Relaxed point defects in V8GaC4 (C2/m)

Each is one defect in a periodic cell, named by the atoms that it adds and removes. Nearby atoms may have rearranged, and its site needn't be the most stable one. Unless it was free, the lattice is the bulk crystal's, which may come from another functional.

Mn in place of one V atom (C20Ga5MnV39, net moment 1.4 μB), relaxed in r2SCAN:
65
Lattice="-5.9116 0 7.3567 -6.8654 7.1544 -0.0112 -6.8654 -7.1544 -0.0112" pbc="T T T"
Ga -0.013 0 0.014
V -11.374 -1.435 0.538
V -11.374 1.435 0.538
V -4.512 -2.86 0.555
V -4.514 0 0.57
V -4.512 2.86 0.555
C -10.147 -2.858 1.207
C -3.283 -1.432 1.231
C -10.148 0 1.202
C -3.283 1.432 1.231
C -10.147 2.858 1.207
V -8.899 -4.289 1.83
V -8.895 -1.426 1.828
V -8.895 1.426 1.828
V -8.899 4.289 1.83
V -2.035 0 1.86
V -6.536 -2.858 2.466
V -13.41 -1.425 2.456
V -6.535 0 2.467
V -13.41 1.425 2.456
V -6.536 2.858 2.466
V -10.971 -2.862 3.056
V -4.101 -1.423 3.086
V -10.968 0 3.055
V -4.101 1.423 3.086
V -10.971 2.862 3.056
C -7.592 -4.287 3.374
C -7.59 -1.427 3.382
C -14.465 0 3.382
C -7.59 1.427 3.382
C -7.592 4.287 3.374
C -12.047 -1.43 3.947
C -12.047 1.43 3.947
C -12.044 -4.294 3.95
C -5.169 0 3.994
C -12.044 4.294 3.95
V -8.667 -2.854 4.277
V -15.534 -1.445 4.268
V -8.668 0 4.276
V -15.534 1.445 4.268
V -8.667 2.854 4.277
V -13.108 -2.86 4.86
V -6.235 -1.435 4.882
V -13.104 0 4.865
V -6.235 1.435 4.882
V -13.108 2.86 4.86
V -10.739 -4.295 5.497
V -10.747 -1.427 5.502
Mn -17.615 0 5.492
V -10.747 1.427 5.502
V -10.739 4.295 5.497
C -9.494 -2.858 6.122
C -16.372 -1.429 6.101
C -9.502 0 6.127
C -16.372 1.429 6.101
C -9.494 2.858 6.122
V -15.125 -2.874 6.779
V -8.265 -1.423 6.794
V -15.161 0 6.757
V -8.265 1.423 6.794
V -15.125 2.874 6.779
Ga -12.774 -4.296 7.343
Ga -12.781 -1.426 7.343
Ga -12.781 1.426 7.343
Ga -12.774 4.296 7.343

Mn in place of one Ga atom (C20Ga4MnV40, net moment 1.3 μB), relaxed in r2SCAN:
65
Lattice="-5.9116 0 7.3567 -6.8654 7.1544 -0.0112 -6.8654 -7.1544 -0.0112" pbc="T T T"
Ga -6.862 -4.396 -0.01
Ga -6.862 -1.445 -0.01
Mn -13.728 0 -0.021
Ga -6.862 1.45 -0.01
Ga -6.862 4.4 -0.011
V -4.516 -2.865 0.56
V -11.365 -1.432 0.557
V -4.508 0.002 0.564
V -11.365 1.436 0.557
V -4.516 2.869 0.56
C -10.137 -2.864 1.217
C -3.277 -1.427 1.217
C -10.134 0.002 1.217
C -3.277 1.432 1.217
C -10.138 2.869 1.217
V -8.891 -4.299 1.825
V -8.889 -1.432 1.832
V -2.027 0.002 1.838
V -8.889 1.436 1.832
V -8.891 4.303 1.826
V -6.531 -2.861 2.469
V -13.396 -1.425 2.466
V -6.536 0.002 2.468
V -13.396 1.429 2.466
V -6.53 2.865 2.469
V -10.966 -2.86 3.064
V -4.105 -1.43 3.07
V -10.957 0.002 3.064
V -4.105 1.434 3.07
V -10.966 2.864 3.064
C -7.591 -4.291 3.381
C -7.594 -1.427 3.38
C -14.459 0.002 3.369
C -7.594 1.432 3.38
C -7.591 4.295 3.38
C -12.043 -4.291 3.956
C -12.04 -1.427 3.956
C -5.177 0.002 3.97
C -12.04 1.431 3.956
C -12.043 4.295 3.956
V -8.668 -2.86 4.273
V -15.53 -1.431 4.267
V -8.677 0.002 4.273
V -15.53 1.435 4.267
V -8.668 2.864 4.273
V -13.104 -2.861 4.868
V -6.239 -1.426 4.871
V -13.097 0.002 4.87
V -6.239 1.43 4.871
V -13.104 2.866 4.868
V -10.744 -4.299 5.512
V -10.746 -1.432 5.505
V -17.608 0.002 5.499
V -10.746 1.436 5.505
V -10.744 4.303 5.512
C -9.497 -2.864 6.12
C -16.357 -1.427 6.12
C -9.502 0.002 6.12
C -16.357 1.432 6.12
C -9.497 2.869 6.12
V -15.119 -2.865 6.777
V -8.27 -1.432 6.78
V -15.127 0.002 6.774
V -8.27 1.436 6.78
V -15.119 2.869 6.777

Mn in place of one C atom (C19Ga5MnV40), relaxed in r2SCAN:
65
Lattice="-5.9116 0 7.3567 -6.8654 7.1544 -0.0112 -6.8654 -7.1544 -0.0112" pbc="T T T"
Ga -6.846 -4.31 -0.009
Ga -6.846 4.314 -0.009
V -4.489 -2.851 0.559
V -11.365 -1.45 0.589
V -4.517 0.002 0.55
V -11.366 1.453 0.589
V -4.488 2.854 0.559
C -10.136 -2.868 1.242
C -3.255 -1.432 1.196
C -10.138 0.002 1.226
C -3.254 1.435 1.196
C -10.136 2.872 1.243
V -1.963 0.001 1.608
V -8.867 -4.293 1.823
V -8.879 -1.42 1.823
V -8.879 1.424 1.823
V -8.867 4.296 1.823
V -6.479 -2.795 2.428
V -6.479 2.8 2.429
V -13.442 -1.365 2.461
V -6.487 0.002 2.463
V -13.442 1.369 2.462
V -10.944 -2.844 3.08
V -4.029 -1.414 3.07
V -11.014 0.002 3.067
V -4.029 1.418 3.07
V -10.944 2.849 3.08
C -7.505 -4.19 3.288
C -7.505 4.195 3.288
C -7.549 -1.391 3.352
C -7.549 1.396 3.352
Mn -15.35 0.004 3.729
C -11.999 -4.315 3.921
C -11.999 4.32 3.921
C -12.087 -1.432 3.958
C -5.139 0.002 3.957
C -12.087 1.436 3.959
V -8.637 -2.771 4.274
V -8.668 0.002 4.254
V -8.637 2.776 4.274
V -8.689 -5.284 4.432
V -8.688 5.291 4.43
V -13.094 -2.906 4.827
V -13.094 2.911 4.828
V -6.207 -1.423 4.858
V -13.133 0.001 4.923
V -6.206 1.427 4.858
V -17.523 0.002 5.449
V -10.776 -4.261 5.537
V -10.756 -1.421 5.493
V -10.756 1.425 5.494
V -10.775 4.266 5.537
C -9.494 -2.843 6.113
C -9.504 0.002 6.105
C -9.493 2.848 6.113
C -16.385 -1.457 6.185
C -16.386 1.461 6.186
V -8.253 -1.424 6.738
V -8.253 1.428 6.738
V -15.105 -2.899 6.816
V -15.15 0.003 6.75
V -15.105 2.904 6.817
Ga -12.773 -1.425 7.331
Ga -19.555 0.002 7.283
Ga -12.773 1.429 7.331
